Relaxed crystal structures

CrNi2Ir (I-4m2), relaxed in r2SCAN:
{"group": "I-4m2", "cell": {"a": 3.621, "c": 7.285}, "sites": [["Cr", "2a", 0, 0, 0], ["Ni", "2b", 0, 0, 0.5], ["Ni", "2c", 0, 0.5, 0.25], ["Ir", "2d", 0, 0.5, 0.75]]}

CrNi2Ir (P4/mmm), relaxed in r2SCAN:
{"group": "P4/mmm", "cell": {"a": 3.624, "c": 3.647}, "sites": [["Cr", "1a", 0, 0, 0], ["Ir", "1c", 0.5, 0.5, 0], ["Ni", "2e", 0, 0.5, 0.5]]}

CrNi2Ir (Pmmn), relaxed in r2SCAN:
{"group": "Pmmn", "origin": 2, "cell": {"a": 5.188, "b": 4.145, "c": 4.453}, "sites": [["Cr", "2a", 0.25, 0.25, 0.6654], ["Ir", "2b", 0.25, 0.75, 0.3267], ["Ni", "4f", 0.0004, 0.25, 0.16]]}

CrNi2Ir (Pmma), relaxed in r2SCAN:
{"group": "Pmma", "cell": {"a": 3.677, "b": 3.63, "c": 7.218}, "sites": [["Cr", "2e", 0.25, 0, 0.136], ["Ir", "2f", 0.25, 0.5, 0.8651], ["Ni", "2e", 0.25, 0, 0.6144], ["Ni", "2f", 0.25, 0.5, 0.384]]}

CrNi2Ir (P42/mmc), relaxed in r2SCAN:
{"group": "P4_2/mmc", "cell": {"a": 3.634, "c": 7.276}, "sites": [["Cr", "2e", 0, 0, 0.25], ["Ni", "2f", 0.5, 0.5, 0.25], ["Ir", "2c", 0, 0.5, 0], ["Ni", "2d", 0, 0.5, 0.5]]}

CrNi2Ir (P3121), relaxed in r2SCAN:
{"group": "P3_121", "cell": {"a": 5.126, "c": 6.335}, "sites": [["Cr", "3a", 0.3372, 0, "1/3"], ["Ir", "3a", 0.8271, 0, "1/3"], ["Ni", "6c", 0.3325, 0.5022, 0.3377]]}

CrNi2Ir (I4/mmm), relaxed in r2SCAN:
{"group": "I4/mmm", "cell": {"a": 3.626, "c": 7.292}, "sites": [["Cr", "2a", 0, 0, 0], ["Ir", "2b", 0, 0, 0.5], ["Ni", "4d", 0, 0.5, 0.25]]}

CrNi2Ir (P4/nmm), relaxed in r2SCAN:
{"group": "P4/nmm", "origin": 1, "cell": {"a": 3.616, "c": 7.304}, "sites": [["Cr", "2a", 0, 0, 0], ["Ni", "2b", 0, 0, 0.5], ["Ir", "2c", 0, 0.5, 0.2536], ["Ni", "2c", 0, 0.5, 0.7481]]}

CrNi2Ir (Imma), relaxed in r2SCAN:
{"group": "Imma", "cell": {"a": 5.248, "b": 7.193, "c": 5.15}, "sites": [["Cr", "4a", 0, 0, 0], ["Ni", "4b", 0, 0, 0.5], ["Ir", "4c", 0.25, 0.25, 0.25], ["Ni", "4d", 0.25, 0.25, 0.75]]}

CrNi2Ir (P42/mmc), relaxed in r2SCAN:
{"group": "P4_2/mmc", "cell": {"a": 3.625, "c": 14.565}, "sites": [["Ir", "2a", 0, 0, 0], ["Ni", "2b", 0.5, 0.5, 0], ["Ir", "2f", 0.5, 0.5, 0.25], ["Ni", "2e", 0, 0, 0.25], ["Cr", "4i", 0, 0.5, 0.126], ["Ni", "4i", 0, 0.5, 0.3765]]}

CrNi2Ir (Pnma), relaxed in r2SCAN:
{"group": "Pnma", "cell": {"a": 8.922, "b": 4.171, "c": 5.143}, "sites": [["Cr", "4c", 0.3337, 0.25, -0.0004], ["Ir", "4c", 0.0828, 0.25, 0.2484], ["Ni", "4c", 0.0849, 0.25, 0.7546], ["Ni", "4c", 0.3342, 0.25, 0.4971]]}

CrNi2Ir (I4/mmm), relaxed in r2SCAN:
{"group": "I4/mmm", "cell": {"a": 7.301, "c": 7.194}, "sites": [["Cr", "4e", 0, 0, 0.2551], ["Cr", "4d", 0, 0.5, 0.25], ["Ir", "8i", 0.2566, 0, 0], ["Ni", "8j", 0.2567, 0.5, 0], ["Ni", "8f", 0.25, 0.25, 0.25]]}
